Relaxed structures: Fm-3m Au(111) on Pnma SrZnO2(001)

8 cells of Au(111) on 3 of SrZnO2(001), with [10-1] along [100]; the film is strained by −0.4% and −0.7% in the plane and +0.8% along its normal. The learned potential PET-MAD placed the film on the substrate, for up to three pairs of terminations. DFT then relaxed up to 6 Å on each side of the interface, with the rest of the substrate held and the rest of the film rigid, and the same atoms of each slab alone.

The interface (Au40O48Sr24Zn24), relaxed in r2SCAN+rVV10:
136
Lattice="0 5.7911 0 -9.9988 0 0 0 0 48" pbc="T T F"
O -7.498 4.408 7.455
O -4.165 4.408 7.455
O -0.833 4.408 7.455
Zn -9.165 3.937 8.154
Zn -5.832 3.937 8.154
Zn -2.499 3.937 8.154
Sr -7.499 0.884 8.408
Sr -4.166 0.884 8.408
Sr -0.833 0.884 8.408
O -9.166 2.442 9.454
O -5.834 2.442 9.454
O -2.501 2.442 9.454
O -9.167 5.423 9.778
O -5.834 5.423 9.778
O -2.501 5.423 9.778
Sr -7.499 3.903 10.893
Sr -4.166 3.903 10.893
Sr -0.833 3.903 10.893
Zn -9.165 1.105 11.016
Zn -5.832 1.105 11.016
Zn -2.499 1.105 11.016
O -7.498 1.493 11.992
O -4.165 1.493 11.992
O -0.832 1.493 11.992
O -9.165 4.286 12.879
O -5.833 4.286 12.879
O -2.5 4.286 12.879
Sr -9.165 1.783 13.911
Sr -5.833 1.783 13.911
Sr -2.5 1.783 13.911
Zn -7.499 4.606 13.897
Zn -4.166 4.606 13.897
Zn -0.833 4.606 13.897
O -7.499 0.29 15.166
O -4.166 0.29 15.166
O -0.833 0.29 15.166
O -7.499 3.185 15.339
O -4.166 3.185 15.339
O -0.833 3.185 15.339
Zn -7.499 1.711 16.608
Zn -4.166 1.711 16.608
Zn -0.833 1.711 16.608
Sr -9.165 4.679 16.594
Sr -5.833 4.679 16.594
Sr -2.5 4.679 16.594
O -9.165 1.391 17.625
O -5.833 1.391 17.625
O -2.5 1.391 17.625
O -7.499 4.4 18.538
O -4.166 4.4 18.538
O -0.833 4.4 18.538
Sr -7.499 1.112 19.57
Sr -4.166 1.112 19.57
Sr -0.833 1.112 19.57
Zn -9.165 4.08 19.556
Zn -5.833 4.08 19.556
Zn -2.5 4.08 19.556
O -9.165 2.606 20.825
O -5.833 2.606 20.825
O -2.5 2.606 20.825
O -9.165 5.501 20.998
O -5.833 5.501 20.998
O -2.5 5.501 20.998
Zn -9.165 1.185 22.267
Zn -5.833 1.185 22.267
Zn -2.5 1.185 22.267
Sr -7.499 4.008 22.253
Sr -4.166 4.008 22.253
Sr -0.833 4.008 22.253
O -7.499 1.505 23.285
O -4.166 1.505 23.285
O -0.833 1.505 23.285
O -9.163 4.305 24.167
O -5.825 4.295 24.187
O -2.502 4.295 24.189
Sr -9.163 1.884 25.221
Sr -5.821 1.866 25.248
Zn -7.498 4.702 25.154
Zn -4.163 4.682 25.184
Zn -0.829 4.704 25.156
Sr -2.502 1.866 25.257
O -7.511 0.374 26.409
O -4.165 0.356 26.438
O -0.808 0.374 26.413
O -7.502 3.338 26.67
O -4.165 3.295 26.716
O -0.821 3.336 26.669
Sr -9.165 4.842 27.818
Sr -5.828 4.816 27.828
Sr -2.494 4.817 27.831
Zn -7.499 1.843 27.905
Zn -0.813 1.853 27.925
Zn -4.158 1.822 28.031
O -5.866 1.329 28.683
O -2.451 1.333 28.678
O -9.15 1.437 28.716
Au -1.461 3.944 30.827
Au -6.449 1.021 30.922
Au -1.568 1.015 30.931
Au -9.015 2.467 30.863
Au -4 2.554 30.919
Au -6.522 3.929 30.865
Au -4.006 5.317 30.892
Au -8.977 5.328 30.958
Au -9.82 1.014 33.264
Au -4.772 1.028 33.279
Au -7.307 2.459 33.263
Au -2.297 2.474 33.288
Au -9.796 3.882 33.292
Au -4.817 3.915 33.325
Au -7.286 5.391 33.295
Au -2.296 5.356 33.301
Au -8.113 1.016 35.652
Au -3.114 1.016 35.652
Au -5.614 2.463 35.652
Au -0.614 2.463 35.652
Au -8.113 3.911 35.652
Au -3.114 3.911 35.652
Au -5.614 5.359 35.652
Au -0.614 5.359 35.652
Au -6.445 1.011 38.044
Au -1.445 1.011 38.044
Au -8.944 2.458 38.044
Au -3.945 2.458 38.044
Au -6.445 3.906 38.044
Au -1.445 3.906 38.044
Au -8.944 5.354 38.044
Au -3.945 5.354 38.044
Au -9.775 1.012 40.496
Au -4.776 1.012 40.496
Au -7.276 2.459 40.496
Au -2.276 2.459 40.496
Au -9.775 3.907 40.496
Au -4.776 3.907 40.496
Au -7.276 5.355 40.496
Au -2.276 5.355 40.496

The strained slab of Fm-3m Au(111) alone (Au40), relaxed in r2SCAN+rVV10:
40
Lattice="0 5.7911 0 -9.9988 0 0 0 0 23.04" pbc="T T F"
Au -6.478 1.024 6.777
Au -1.479 1.024 6.777
Au -8.978 2.471 6.777
Au -3.978 2.471 6.778
Au -6.478 3.919 6.778
Au -1.479 3.919 6.777
Au -8.978 5.367 6.777
Au -3.978 5.367 6.777
Au -9.799 1.019 9.165
Au -4.8 1.019 9.165
Au -7.299 2.466 9.165
Au -2.3 2.467 9.165
Au -9.799 3.914 9.165
Au -4.8 3.914 9.165
Au -7.299 5.362 9.165
Au -2.3 5.362 9.165
Au -8.125 1.015 11.525
Au -3.125 1.015 11.525
Au -5.625 2.462 11.525
Au -0.625 2.462 11.525
Au -8.125 3.91 11.525
Au -3.125 3.91 11.525
Au -5.625 5.358 11.525
Au -0.625 5.358 11.525
Au -6.456 1.01 13.917
Au -1.456 1.01 13.917
Au -8.955 2.458 13.917
Au -3.956 2.458 13.917
Au -6.456 3.905 13.917
Au -1.456 3.905 13.917
Au -8.955 5.353 13.917
Au -3.956 5.353 13.917
Au -9.786 1.011 16.369
Au -4.787 1.011 16.369
Au -7.287 2.458 16.369
Au -2.287 2.458 16.369
Au -9.786 3.906 16.369
Au -4.787 3.906 16.369
Au -7.287 5.354 16.369
Au -2.287 5.354 16.369
